Relaxed point defects in InAlSi2Te6 (I4/mcm)

Each is one defect in a periodic cell, named by the atoms that it adds and removes. Nearby atoms may have rearranged, and its site needn't be the most stable one. Unless it was free, the lattice is the bulk crystal's, which may come from another functional.

One interstitial H atom (Al6HIn6Si12Te36, charge +1), relaxed in r2SCAN+rVV10:
61
Lattice="4.175 -4.175 -9.8051 -4.175 4.175 -9.8051 16.7 8.35 0" pbc="T T T"
Si 8.358 4.174 -17.986
Te 5.635 1.437 -16.413
Te 11.117 6.946 -16.404
Al 4.223 0.032 -14.713
Al 8.388 4.205 -14.702
In 12.568 4.217 -14.719
In 4.3 4.277 -14.712
In 16.669 8.326 -14.697
Al 12.531 8.357 -14.707
Te 5.631 -1.392 -12.991
Te 2.775 1.42 -12.998
Te 11.155 1.434 -13.005
Te -1.384 2.792 -13.024
Te 6.961 2.76 -13.022
Te 9.781 5.606 -12.982
Te 18.116 5.594 -13
Te 5.619 6.972 -13.004
Te 13.951 6.964 -12.997
Te 11.144 9.788 -13
Si 4.07 -0.123 -11.517
Si 0.022 4.208 -11.456
Si 8.363 4.173 -11.428
Si 16.697 4.175 -11.422
Si 12.547 8.377 -11.43
Te 2.777 -1.459 -9.809
Te 5.423 1.371 -9.807
Te 13.905 1.358 -9.806
H 4.089 2.425 -9.804
Te 1.307 2.779 -9.806
Te 9.697 2.776 -9.808
Te 18.053 2.797 -9.806
Te 6.934 5.479 -9.807
Te 15.325 5.539 -9.807
Te -1.341 5.555 -9.807
Te 2.809 6.985 -9.806
Te 11.171 7.012 -9.808
Te 13.92 9.736 -9.807
Si 0.021 4.209 -8.157
Si 8.362 4.172 -8.187
Si 16.697 4.176 -8.19
Si 12.546 8.376 -8.185
Si 4.069 -0.123 -8.098
Te 5.631 -1.391 -6.623
Te 2.773 1.417 -6.614
Te 11.153 1.434 -6.608
Te -1.383 2.794 -6.588
Te 6.958 2.76 -6.593
Te 9.779 5.605 -6.634
Te 18.118 5.594 -6.612
Te 5.617 6.969 -6.61
Te 13.949 6.963 -6.616
Te 11.144 9.787 -6.616
Al 4.222 0.03 -4.9
Al 8.387 4.205 -4.913
In 12.568 4.217 -4.896
In 4.3 4.276 -4.899
In 16.668 8.327 -4.916
Al 12.53 8.358 -4.906
Te 5.633 1.437 -3.202
Te 11.118 6.944 -3.209
Si 8.358 4.174 -1.626

One interstitial H atom (Al6HIn6Si12Te36, charge -1), loosely relaxed in r2SCAN+rVV10:
61
Lattice="4.175 -4.175 -9.8051 -4.175 4.175 -9.8051 16.7 8.35 0" pbc="T T T"
Si 8.36 4.187 -17.97
Te 5.619 1.444 -16.438
Te 10.998 6.825 -16.392
Te 1.708 2.906 -16.337
In 0.185 0.244 -14.848
Al 4.215 0.04 -14.726
In 4.217 4.233 -14.666
Al 8.335 4.158 -14.675
In 12.568 4.199 -14.715
Al 12.447 8.273 -14.737
Te -1.344 2.825 -13.104
Te 5.595 -1.365 -13
Te 2.809 1.414 -12.996
Te 11.171 1.464 -12.981
Te 6.928 2.751 -12.965
Te 9.752 5.576 -12.977
Te 18.087 5.567 -13.005
Te 13.92 6.938 -13.033
Te 5.638 6.995 -12.975
Te 11.106 9.743 -13.033
Si 16.657 4.135 -11.472
Si 0.032 4.206 -11.459
Si 12.476 8.304 -11.47
Si 4.141 -0.039 -11.374
Si 8.336 4.159 -11.402
Te 2.71 -1.473 -9.894
Te 13.857 9.687 -9.869
Te 13.905 1.38 -9.784
Te 1.386 2.821 -9.839
Te 9.684 2.777 -9.777
Te 15.203 5.413 -9.85
Te 6.954 5.51 -9.779
Te -1.359 5.553 -9.838
Te 2.824 7.01 -9.808
Te 11.119 6.956 -9.812
Te 5.407 1.227 -9.65
Si 16.558 4.04 -8.222
Si 0.032 4.206 -8.221
Si 8.351 4.175 -8.16
Si 12.509 8.336 -8.208
Si 3.891 -0.292 -7.972
H 3.064 -1.125 -7.079
Te 17.973 5.458 -6.69
Te 13.975 6.985 -6.654
Te 11.16 9.8 -6.651
Te 11.119 1.398 -6.593
Te -1.378 2.793 -6.63
Te 9.784 5.606 -6.617
Te 5.573 6.943 -6.597
Te 2.904 1.695 -6.537
Te 6.967 2.786 -6.548
Al 4.299 0.121 -4.955
In 0.247 0.18 -5.039
In 4.234 4.217 -4.869
Al 8.391 4.213 -4.879
In 12.552 4.213 -4.913
Al 12.547 8.37 -4.948
Te 11.099 6.921 -3.296
Te 5.662 1.487 -3.155
Si 8.378 4.207 -1.618
Te 13.758 6.858 -0.042

One interstitial H atom (Al6HIn6Si12Te36, atomic moments summing to 0.6 μB), loosely relaxed in r2SCAN+rVV10:
61
Lattice="4.175 -4.175 -9.8051 -4.175 4.175 -9.8051 16.7 8.35 0" pbc="T T T"
Si 8.328 4.154 -17.967
Te 5.607 1.433 -16.428
Te 11.067 6.891 -16.408
Te 1.649 2.888 -16.31
In 0.142 0.154 -14.797
Al 4.201 0.024 -14.722
In 4.225 4.203 -14.694
Al 8.335 4.159 -14.678
In 12.564 4.21 -14.722
Al 12.498 8.323 -14.732
Te -1.359 2.816 -13.065
Te 5.587 -1.391 -13.002
Te 2.787 1.409 -13.001
Te 11.16 1.451 -12.991
Te 6.915 2.738 -12.98
Te 9.752 5.575 -12.988
Te 18.089 5.577 -13.019
Te 5.625 6.983 -12.993
Te 13.959 6.971 -13.037
Si 16.66 4.142 -11.48
Si 12.524 8.353 -11.468
Si 4.122 -0.057 -11.407
Si 0.023 4.198 -11.427
Si 8.333 4.159 -11.412
Te 2.709 -1.468 -9.894
Te 15.224 5.44 -9.858
Te 13.896 9.726 -9.852
Te 13.882 1.351 -9.772
Te 1.377 2.809 -9.813
Te 9.682 2.774 -9.795
Te -1.367 5.546 -9.809
Te 6.946 5.507 -9.796
Te 2.803 6.981 -9.809
Te 11.159 6.992 -9.83
Te 5.411 1.221 -9.687
Si 16.621 4.097 -8.248
Si 0.016 4.186 -8.201
Si 8.347 4.173 -8.177
Si 12.537 8.365 -8.212
Si 3.949 -0.234 -8.027
H 3.101 -1.097 -7.093
Te 18.042 5.523 -6.687
Te 13.974 6.982 -6.653
Te 11.156 9.802 -6.65
Te 11.09 1.379 -6.586
Te -1.395 2.774 -6.611
Te 6.958 2.78 -6.566
Te 9.78 5.609 -6.633
Te 5.553 6.915 -6.587
Te 2.888 1.636 -6.51
In 0.156 0.141 -4.984
Al 12.535 8.361 -4.951
Al 4.284 0.106 -4.888
In 4.205 4.22 -4.885
Al 8.387 4.213 -4.9
In 12.561 4.213 -4.919
Te 11.094 6.921 -3.287
Te 15.316 5.61 -3.234
Te 5.653 1.478 -3.128
Si 8.356 4.18 -1.619
Te 13.787 6.88 -0.058
